Relaxed structures from a DFT study of one Ag atom on free-standing monolayer 1H-WSe2 with two neighbouring empty Se columns

They can include metastable forms and reference structures, such as a clean host or a free molecule. Learned potentials proposed many of the starting structures, and made any amorphous part.

A slab (AgSe50W27, net moment 1 μB), relaxed in r2SCAN+rVV10:
78
Lattice="14.8463 8.5715 0 -14.8463 8.5715 0 0 0 17" pbc="T T F"
Se 0.78 4.136 6.594
Se -2.399 4.181 6.599
Se 4.099 4.218 6.579
Se -5.742 4.266 6.582
Se -7.458 7.14 6.577
Se -4.104 7.12 6.577
Se -0.807 7.112 6.58
Se 2.482 7.095 6.578
Se 5.81 7.132 6.578
Se -10.889 7.169 6.6
Se 9.202 7.172 6.594
Se -12.633 9.844 6.597
Se -9.136 9.983 6.578
Se -5.763 10 6.574
Se -2.435 10.016 6.572
Se 0.849 10 6.574
Se 4.134 10.009 6.578
Se 7.489 9.997 6.58
Se 10.925 9.999 6.602
Se -7.395 12.856 6.571
Se -4.042 12.897 6.576
Se 5.758 12.866 6.582
Se -0.726 12.965 6.579
Se 2.404 12.958 6.593
Se -2.166 15.834 6.566
W -7.421 5.23 8.236
W -4.088 5.205 8.241
W 2.46 5.171 8.239
W 5.779 5.21 8.229
W -9.14 8.088 8.235
W -5.774 8.082 8.23
W -2.453 8.093 8.235
W 0.841 8.079 8.236
W 4.139 8.082 8.232
W 7.491 8.089 8.234
W -10.82 10.88 8.236
W -7.438 10.942 8.226
W 5.802 10.949 8.236
W 9.158 10.935 8.242
W -4.089 10.97 8.228
W -0.779 10.987 8.233
W 2.472 10.982 8.236
W -5.713 13.818 8.23
W 4.081 13.836 8.242
W -2.371 13.887 8.238
W 0.804 14.072 8.247
W -2.216 2.293 8.264
W 0.576 2.25 8.269
W -0.797 5.195 8.254
W -12.664 7.962 8.261
W 10.918 8.112 8.252
W -0.538 16.511 8.28
Se -2.417 4.206 9.902
Se 0.803 4.17 9.91
Se 4.112 4.224 9.885
Se -5.751 4.271 9.895
Se -7.454 7.143 9.89
Se -4.11 7.13 9.893
Se -0.807 7.129 9.903
Se 2.488 7.102 9.892
Se 5.808 7.128 9.883
Se -10.87 7.161 9.895
Se 9.185 7.159 9.883
Se -12.567 9.865 9.914
Se -9.124 9.988 9.884
Se -5.765 10.003 9.88
Se -2.439 10.02 9.891
Se 0.847 10.001 9.895
Se 4.134 10.006 9.891
Se 7.48 9.993 9.894
Se 10.891 9.994 9.903
Se -7.395 12.854 9.882
Se -4.051 12.887 9.884
Se -0.732 12.949 9.895
Se 5.762 12.862 9.893
Se 2.406 12.951 9.89
Se -2.209 15.777 9.961
Ag -0.808 1.197 10.434

A slab (AgSe50W27, net moment 1 μB), relaxed in r2SCAN+rVV10:
78
Lattice="14.8463 8.5715 0 -14.8463 8.5715 0 0 0 17" pbc="T T F"
Se 2.657 12.818 6.713
Se -2.405 4.336 6.834
Se 0.732 4.293 6.812
Se 7.355 4.278 6.844
Se 5.771 7.124 6.836
Se 2.452 7.161 6.842
Se 9.089 7.165 6.843
Se 12.419 7.217 6.841
Se -5.826 10.017 6.849
Se 4.189 9.983 6.834
Se 7.514 10.016 6.849
Se 0.839 10.096 6.848
Se -4.212 12.855 6.768
Se 5.854 12.866 6.841
Se 4.018 4.214 6.855
Se -5.71 4.312 6.855
Se -10.892 7.154 6.867
Se -7.478 7.169 6.85
Se -4.12 7.203 6.854
Se -0.831 7.234 6.855
Se -9.213 9.987 6.856
Se -2.435 10.126 6.855
Se 10.962 10.078 6.905
Se -0.705 13.181 6.895
Se 2.08 1.244 6.964
W 3.951 2.305 8.518
W 0.506 2.538 8.548
W 2.407 5.242 8.504
W 5.698 5.214 8.498
W 9.044 5.234 8.5
W -7.38 5.26 8.511
W -4.082 5.29 8.521
W -0.824 5.322 8.532
W -9.173 8.093 8.516
W -5.809 8.118 8.508
W 4.136 8.088 8.498
W 7.439 8.097 8.501
W 10.734 8.141 8.511
W -2.476 8.2 8.512
W 0.829 8.176 8.506
W -7.512 10.943 8.502
W -4.155 11.011 8.5
W 2.552 10.962 8.501
W 5.836 10.952 8.503
W 9.174 10.985 8.518
W -0.772 11.125 8.501
W 1.277 13.749 8.493
W -2.703 13.813 8.5
W 4.183 13.804 8.512
W -0.565 15.371 8.491
W -2.198 2.578 8.563
W -12.632 7.769 8.561
Ag -0.651 0.539 9.796
Se -0.692 13.196 10.092
Se 2.167 1.286 10.165
Se 4.031 4.231 10.153
Se -5.721 4.313 10.177
Se 0.772 4.32 10.224
Se 7.354 4.281 10.154
Se -2.424 4.365 10.236
Se -10.86 7.132 10.196
Se 5.769 7.123 10.159
Se -7.471 7.17 10.172
Se -4.125 7.217 10.172
Se 2.461 7.167 10.162
Se 9.074 7.157 10.166
Se 12.353 7.154 10.209
Se -0.826 7.256 10.18
Se -9.196 9.995 10.165
Se -5.825 10.023 10.155
Se 4.186 9.979 10.166
Se 7.5 10.008 10.163
Se -2.436 10.138 10.153
Se 0.841 10.102 10.158
Se 10.91 10.065 10.157
Se -4.218 12.848 10.231
Se 5.853 12.857 10.175
Se 2.647 12.815 10.287

A slab (Se50W27), relaxed in r2SCAN+rVV10:
77
Lattice="14.8463 8.5715 0 -14.8463 8.5715 0 0 0 17" pbc="T T F"
Se 2.181 1.26 6.826
Se 4.077 4.215 6.848
Se -5.768 4.282 6.842
Se 7.437 4.295 6.846
Se -4.123 7.13 6.843
Se -0.83 7.11 6.843
Se 2.458 7.089 6.845
Se 5.788 7.132 6.849
Se -7.478 7.156 6.845
Se 12.679 7.321 6.782
Se -9.158 9.997 6.849
Se -5.776 10.019 6.849
Se -2.451 10.035 6.843
Se 0.823 10.007 6.842
Se 4.113 10.008 6.843
Se 7.465 10.004 6.843
Se 10.892 10.009 6.842
Se 5.742 12.871 6.843
Se -0.733 13.001 6.842
Se 0.757 4.104 6.855
Se -2.428 4.16 6.856
Se -10.914 7.176 6.854
Se 9.182 7.183 6.858
Se -4.035 12.933 6.858
Se 2.388 12.961 6.855
W -2.227 2.23 8.5
W 0.524 2.154 8.499
W 3.985 2.302 8.499
W -7.441 5.241 8.499
W -4.107 5.204 8.5
W -0.824 5.171 8.5
W 2.431 5.153 8.499
W 5.757 5.21 8.499
W 9.121 5.267 8.499
W -12.719 7.949 8.499
W -9.169 8.101 8.499
W -5.791 8.095 8.5
W -2.469 8.1 8.5
W 0.817 8.079 8.499
W 4.115 8.082 8.499
W 7.472 8.099 8.499
W 10.919 8.138 8.5
W 9.142 10.949 8.5
W -7.456 10.954 8.499
W -4.097 10.994 8.5
W -0.794 11.015 8.499
W 2.453 10.985 8.499
W 5.779 10.955 8.499
W 4.066 13.845 8.499
W -2.34 13.958 8.5
W 0.819 14.1 8.499
W -0.663 16.758 8.5
Se 0.757 4.104 10.144
Se -2.428 4.16 10.144
Se 5.788 7.132 10.15
Se -10.914 7.176 10.144
Se 9.182 7.183 10.142
Se -4.035 12.933 10.141
Se 2.388 12.961 10.143
Se 2.181 1.259 10.173
Se 4.077 4.215 10.151
Se -5.768 4.282 10.157
Se 7.437 4.295 10.153
Se -4.123 7.13 10.156
Se -0.83 7.11 10.157
Se 2.458 7.089 10.154
Se -7.478 7.157 10.154
Se 12.679 7.321 10.218
Se -9.158 9.997 10.15
Se -5.776 10.019 10.15
Se -2.451 10.035 10.156
Se 0.823 10.007 10.157
Se 4.113 10.008 10.156
Se 7.465 10.004 10.156
Se 10.892 10.009 10.157
Se 5.742 12.871 10.156
Se -0.732 13.001 10.157
